Relaxed structures from a DFT study of C on O's site next to C on O's site in HfZrO4 (Pc); polar orthorhombic phase, Hf and Zr in alternate (001) planes, on the O site with 2 Hf at 2.12 to 2.24 Å and 2 Zr at 2.15 to 2.26 Å and the O site with 2 Zr at 2.03 to 2.16 Å and 1 Hf at 2.13 Å

They can include metastable forms, forms that only their symmetry keeps from distorting, and reference structures, such as a clean host or a free molecule. Many lattices were held, and may come from another functional. Learned potentials proposed many of the starting structures, and made any amorphous part.

A supercell with the defect (2 C, 24 Hf, 94 O and 24 Zr atoms, charge -2), relaxed in r2SCAN:
144
Lattice="-5.2731 -10.1022 5.0861 -5.25 5.0511 -10.1482 5.2808 -5.0511 -10.1641" pbc="T T T"
Zr -0.142 -1.17 -17.767
O -1.388 -4.849 -16.464
O -1.394 0.19 -16.467
O -0.687 -2.192 -15.93
Hf -2.432 -6.234 -15.236
Hf 0.208 -3.887 -15.23
Hf -2.427 -1.181 -15.223
O -3.811 -5.271 -13.984
O -1.16 -4.882 -13.963
O -1.138 0.185 -13.951
O -3.702 -0.171 -13.897
O -4.502 -2.937 -13.49
O -4.566 -7.924 -13.406
O -1.918 -7.211 -13.408
O 0.722 -2.895 -13.419
O -1.902 -2.189 -13.428
Zr -2.793 -8.906 -12.695
Zr -0.096 -6.272 -12.699
Zr -5.426 -6.192 -12.708
Zr -2.737 -3.909 -12.722
Zr 2.51 -3.874 -12.689
Zr -0.121 -1.195 -12.698
Zr -2.725 1.222 -12.656
O -4.032 -10.287 -11.4
O -1.398 -9.912 -11.417
O -3.995 -5.24 -11.433
O 1.242 -5.243 -11.395
O -1.377 -4.856 -11.413
O 3.86 -4.863 -11.405
O -1.355 0.19 -11.386
O -3.923 -0.104 -11.293
O -3.378 -2.788 -10.962
O -3.343 -7.908 -10.864
O -0.704 -7.25 -10.881
O -5.977 -7.224 -10.873
O 1.927 -2.852 -10.873
O -0.717 -2.206 -10.875
O -3.346 2.252 -10.857
O -5.915 -2.18 -10.685
Hf -2.426 -11.274 -10.159
Hf -5.079 -8.914 -10.152
Hf 0.217 -8.919 -10.161
Hf -2.429 -6.226 -10.177
Hf 0.201 -3.875 -10.158
Hf 2.813 -6.233 -10.141
Hf -5.065 -3.918 -10.142
Hf -2.414 -1.162 -10.124
Hf -5.066 1.212 -10.1
O -3.801 -10.289 -8.89
O -1.173 -9.924 -8.897
O -3.816 -5.24 -8.921
O 1.439 -5.232 -8.857
O -6.465 -4.859 -8.892
O -1.188 -4.868 -8.91
O 4.057 -4.84 -8.873
O -3.807 -0.188 -8.832
O -6.439 0.196 -8.821
O -1.184 0.184 -8.85
O -1.92 -12.287 -8.361
O -4.561 -7.93 -8.352
O 0.715 -7.936 -8.357
O -7.202 -7.21 -8.37
O -1.939 -7.223 -8.38
O 0.709 -2.863 -8.368
O 3.337 -7.217 -8.327
O -4.55 -2.893 -8.337
O -1.913 -2.176 -8.35
O -7.213 -2.149 -8.296
O -4.55 2.173 -8.276
Zr -0.144 -11.298 -7.617
Zr -2.762 -8.925 -7.619
Zr 2.498 -8.937 -7.628
Zr -5.436 -6.247 -7.629
Zr -0.141 -6.236 -7.623
Zr -8.054 -3.855 -7.614
Zr -2.771 -3.856 -7.633
Zr 2.451 -3.835 -7.558
Zr -5.405 -1.193 -7.6
Zr -0.099 -1.183 -7.559
Zr -2.763 1.174 -7.572
O 1.231 -10.293 -6.355
O -1.418 -9.96 -6.353
O -4.068 -5.22 -6.401
O -1.411 -4.86 -6.381
O -4.034 -10.328 -6.335
O 1.195 -5.275 -6.268
O -9.307 -5.217 -6.314
O -6.677 -4.858 -6.338
O -4.035 -0.196 -6.3
O -1.402 0.146 -6.296
O -0.786 -7.336 -5.928
O -0.723 -12.298 -5.782
O -3.38 -7.985 -5.816
O 1.919 -7.905 -5.811
O -5.992 -7.248 -5.799
O -8.621 -2.858 -5.766
O -3.37 -2.871 -5.81
O 1.893 -2.858 -5.783
O -0.719 -2.27 -5.758
O -5.99 -2.178 -5.778
O -3.337 2.189 -5.764
Hf -2.524 -6.227 -5.22
Hf 0.157 -13.978 -5.069
Hf -5.074 -8.962 -5.055
Hf 0.171 -8.927 -5.125
Hf -7.727 -6.194 -5.066
Hf -5.106 -3.882 -5.093
Hf -2.482 -11.247 -5.042
Hf -2.419 -1.249 -5.035
Hf 0.06 -4.054 -4.899
O -4.003 -5.256 -3.91
O -3.827 -10.246 -3.803
O -1.19 -9.867 -3.838
O -9.128 -5.245 -3.791
O -6.537 -4.819 -3.811
O -3.807 -0.203 -3.785
O -1.188 0.147 -3.785
C -1.27 -5.387 -3.693
O -4.583 -7.909 -3.265
O -7.208 -7.215 -3.261
O -4.549 -2.893 -3.288
O -1.9 -2.269 -3.258
O -1.947 -12.253 -3.242
O 0.685 -2.935 -3.195
C -1.925 -6.618 -3.094
Zr -2.692 -8.561 -2.553
Zr -5.446 -6.209 -2.562
Zr -2.761 -4.063 -2.564
Zr -0.151 -1.22 -2.508
Zr 0.125 -6.353 -2.358
O -1.381 -9.854 -1.278
O -4.061 -5.235 -1.251
O -4.044 -10.284 -1.224
O -1.333 -4.733 -1.12
O -5.991 -7.267 -0.725
O -3.35 -2.852 -0.691
O -3.346 -7.916 -0.628
O -0.689 -2.121 -0.63
Hf -2.485 -11.248 -0.054
Hf -5.089 -8.947 0.016
Hf -2.409 -6.196 -0.046
O -3.837 -10.315 1.285
O -3.825 -5.25 1.253
O -4.6 -7.96 1.839
